Relaxed structures: La(111) on Nb2C(0001) (anti-CdI2 structure)

The metal film is strained to fit the substrate, and the learned potential PET-MAD placed it. DFT then relaxed the substrate's upper half and the film's two nearest planes, with the rest of the film rigid.

The interface (26 C, 36 La and 52 Nb atoms), relaxed in r2SCAN+rVV10:
114
Lattice="-7.8173 -8.124 0 3.1269 -10.832 0 0 0 30.0633" pbc="T T F"
Nb -4.69 -15.345 5.5
Nb -1.564 -15.345 5.5
Nb -6.254 -12.637 5.5
Nb -3.127 -12.637 5.5
Nb 0 -12.637 5.5
Nb -4.69 -9.929 5.5
Nb -1.564 -9.929 5.5
Nb 1.563 -9.929 5.5
Nb -6.254 -7.221 5.5
Nb -3.127 -7.221 5.5
Nb 0 -7.221 5.5
Nb -1.564 -4.513 5.5
Nb 0 -1.805 5.5
C -3.127 -16.248 6.696
C -4.69 -13.54 6.696
C -1.563 -13.54 6.696
C -6.254 -10.832 6.696
C -3.127 -10.832 6.696
C 0 -10.832 6.696
C -4.69 -8.124 6.696
C -1.563 -8.124 6.696
C 1.564 -8.124 6.696
C -3.127 -5.416 6.696
C 0 -5.416 6.696
C -1.563 -2.708 6.696
C 0 0 6.696
Nb -4.69 -17.151 7.938
Nb -3.127 -14.443 7.938
Nb -4.69 -11.735 7.938
Nb -1.563 -11.735 7.938
Nb 1.563 -11.735 7.938
Nb -6.254 -9.027 7.938
Nb -3.127 -9.027 7.938
Nb 0 -9.027 7.938
Nb -4.69 -6.319 7.938
Nb -1.563 -6.319 7.938
Nb 1.563 -6.319 7.938
Nb -3.127 -3.611 7.938
Nb 0 -3.611 7.938
Nb -4.693 -15.355 10.441
Nb -1.553 -15.35 10.441
Nb -3.131 -12.631 10.439
Nb 0.01 -12.631 10.447
Nb -1.561 -9.923 10.446
Nb -0.001 -7.221 10.45
Nb -6.261 -12.637 10.453
Nb -4.694 -9.926 10.451
Nb 1.566 -9.93 10.455
Nb -6.252 -7.229 10.456
Nb -3.123 -7.225 10.45
Nb -1.558 -4.512 10.45
Nb 0.002 -1.805 10.462
C -3.116 -16.256 11.669
C -4.694 -13.55 11.663
C -1.56 -13.532 11.662
C -6.26 -10.828 11.69
C -3.144 -10.825 11.671
C 0 -10.829 11.675
C -4.692 -8.125 11.685
C -1.564 -8.123 11.675
C 1.568 -8.139 11.676
C -3.113 -5.408 11.67
C 0.002 -5.417 11.681
C -1.553 -2.698 11.689
C 0.003 -0.009 11.697
Nb -4.655 -17.158 12.912
Nb -3.118 -14.449 12.858
Nb -4.713 -11.765 12.898
Nb -1.589 -11.719 12.882
Nb 1.55 -11.712 12.934
Nb -6.242 -9.035 12.938
Nb -3.135 -9.039 12.916
Nb 0.003 -9.023 12.915
Nb -4.657 -6.308 12.905
Nb -1.566 -6.312 12.913
Nb 1.573 -6.347 12.901
Nb -3.128 -3.576 12.895
Nb -0.01 -3.617 12.934
La -3.321 -14.433 15.705
La -0.752 -11.658 15.699
La -4.547 -10.764 15.675
La 1.955 -9.114 15.692
La -1.793 -8.102 15.721
La -5.376 -7.236 15.719
La 0.784 -5.444 15.719
La -2.705 -4.424 15.687
La -0.186 -1.761 15.703
La -4.467 -18.657 18.552
La -1.799 -15.851 18.626
La -5.421 -15.067 18.578
La -2.854 -12.301 18.608
La -6.418 -11.388 18.587
La -3.924 -8.614 18.604
La -2.301 -2.393 18.561
La -0.274 -9.614 18.656
La -1.247 -5.964 18.651
La -3.885 -16.498 21.697
La -1.28 -13.79 21.697
La -4.928 -12.888 21.697
La 1.326 -11.082 21.697
La -2.322 -10.18 21.697
La -5.97 -9.277 21.697
La 0.284 -7.472 21.697
La -3.364 -6.569 21.697
La -0.758 -3.861 21.697
La -4.406 -18.605 24.716
La -1.801 -15.897 24.716
La -5.449 -14.994 24.716
La 0.805 -13.189 24.716
La -2.843 -12.286 24.716
La -6.491 -11.383 24.716
La -0.237 -9.578 24.716
La -3.885 -8.675 24.716
La -1.279 -5.967 24.716

The strained film alone (36 La atoms), relaxed in r2SCAN+rVV10:
36
Lattice="-7.8173 -8.124 0 3.1269 -10.832 0 0 0 30.0633" pbc="T T F"
La -0.761 -11.673 15.827
La -4.41 -10.793 15.843
La 1.858 -9.002 15.821
La -1.784 -8.093 15.83
La -5.439 -7.161 15.835
La -2.841 -4.481 15.836
La -3.35 -14.406 15.851
La 0.807 -5.38 15.851
La -0.224 -1.752 15.867
La -4.398 -18.613 18.629
La -5.442 -15.001 18.645
La 0.805 -13.19 18.63
La -6.486 -11.391 18.62
La -0.234 -9.583 18.641
La -1.276 -5.979 18.637
La -1.796 -15.891 18.653
La -2.84 -12.293 18.66
La -3.873 -8.68 18.652
La -3.885 -16.498 21.697
La -1.28 -13.79 21.697
La -4.928 -12.888 21.697
La 1.326 -11.082 21.697
La -2.322 -10.18 21.697
La -5.97 -9.277 21.697
La 0.284 -7.472 21.697
La -3.364 -6.569 21.697
La -0.758 -3.861 21.697
La -4.406 -18.605 24.716
La -1.801 -15.897 24.716
La -5.449 -14.994 24.716
La 0.805 -13.189 24.716
La -2.843 -12.286 24.716
La -6.491 -11.383 24.716
La -0.237 -9.578 24.716
La -3.885 -8.675 24.716
La -1.279 -5.967 24.716

The substrate's slab alone (26 C and 52 Nb atoms), relaxed in r2SCAN+rVV10:
78
Lattice="-7.8173 -8.124 0 3.1269 -10.832 0 0 0 30.0633" pbc="T T F"
Nb -4.69 -15.345 5.5
Nb -1.564 -15.345 5.5
Nb -6.254 -12.637 5.5
Nb -3.127 -12.637 5.5
Nb 0 -12.637 5.5
Nb -4.69 -9.929 5.5
Nb -1.564 -9.929 5.5
Nb 1.563 -9.929 5.5
Nb -6.254 -7.221 5.5
Nb -3.127 -7.221 5.5
Nb 0 -7.221 5.5
Nb -1.564 -4.513 5.5
Nb 0 -1.805 5.5
C -3.127 -16.248 6.696
C -4.69 -13.54 6.696
C -1.563 -13.54 6.696
C -6.254 -10.832 6.696
C -3.127 -10.832 6.696
C 0 -10.832 6.696
C -4.69 -8.124 6.696
C -1.563 -8.124 6.696
C 1.564 -8.124 6.696
C -3.127 -5.416 6.696
C 0 -5.416 6.696
C -1.563 -2.708 6.696
C 0 0 6.696
Nb -4.69 -17.151 7.938
Nb -3.127 -14.443 7.938
Nb -4.69 -11.735 7.938
Nb -1.563 -11.735 7.938
Nb 1.563 -11.735 7.938
Nb -6.254 -9.027 7.938
Nb -3.127 -9.027 7.938
Nb 0 -9.027 7.938
Nb -4.69 -6.319 7.938
Nb -1.563 -6.319 7.938
Nb 1.563 -6.319 7.938
Nb -3.127 -3.611 7.938
Nb 0 -3.611 7.938
Nb -4.689 -15.344 10.457
Nb -1.562 -15.344 10.457
Nb -6.252 -12.636 10.457
Nb -3.126 -12.636 10.457
Nb 0.001 -12.636 10.457
Nb -4.689 -9.928 10.457
Nb -1.562 -9.928 10.457
Nb 1.565 -9.928 10.457
Nb -6.252 -7.219 10.457
Nb -3.126 -7.22 10.457
Nb 0.001 -7.22 10.457
Nb -1.562 -4.511 10.457
Nb 0.001 -1.804 10.457
C -3.126 -16.246 11.697
C -4.689 -13.538 11.697
C -1.562 -13.538 11.697
C -6.252 -10.83 11.697
C -3.126 -10.83 11.697
C 0.001 -10.83 11.697
C -7.816 -8.122 11.697
C -4.689 -8.122 11.697
C -1.562 -8.122 11.697
C 1.565 -8.122 11.697
C -3.126 -5.414 11.697
C 0.001 -5.414 11.697
C -1.562 -2.706 11.697
Nb -4.689 -17.149 12.894
Nb -3.126 -14.441 12.894
Nb -4.689 -11.733 12.894
Nb -1.562 -11.733 12.894
Nb 1.565 -11.733 12.894
Nb -6.252 -9.025 12.894
Nb -3.126 -9.025 12.894
Nb 0.001 -9.025 12.894
Nb -4.689 -6.317 12.894
Nb -1.562 -6.317 12.894
Nb 1.565 -6.317 12.894
Nb -3.126 -3.609 12.894
Nb 0.001 -3.609 12.894

The strained film alone (36 La atoms), relaxed in r2SCAN+rVV10:
36
Lattice="-7.8173 -8.124 0 3.1269 -10.832 0 0 0 30.0633" pbc="T T F"
La -3.604 -13.822 15.219
La -0.998 -11.114 15.219
La -4.647 -10.211 15.219
La 1.607 -8.406 15.219
La -2.041 -7.504 15.219
La -5.689 -6.601 15.219
La 0.565 -4.795 15.219
La -3.083 -3.893 15.219
La -0.477 -1.185 15.219
La -4.148 -15.931 18.092
La -1.542 -13.223 18.092
La -5.19 -12.321 18.091
La 1.064 -10.515 18.091
La -2.584 -9.613 18.092
La -6.232 -8.71 18.092
La 0.022 -6.905 18.091
La -3.626 -6.002 18.092
La -1.021 -3.294 18.091
La -4.657 -18.026 21.174
La -2.051 -15.318 21.174
La -5.699 -14.416 21.174
La 0.555 -12.61 21.174
La -3.093 -11.708 21.174
La -6.742 -10.805 21.174
La -0.488 -9 21.174
La -4.136 -8.097 21.174
La -1.53 -5.389 21.174
La -3.615 -13.814 24.194
La -1.009 -11.106 24.194
La -4.657 -10.203 24.194
La 1.597 -8.398 24.194
La -2.051 -7.495 24.194
La -5.699 -6.592 24.194
La 0.555 -4.787 24.194
La -3.093 -3.884 24.194
La -0.488 -1.176 24.194
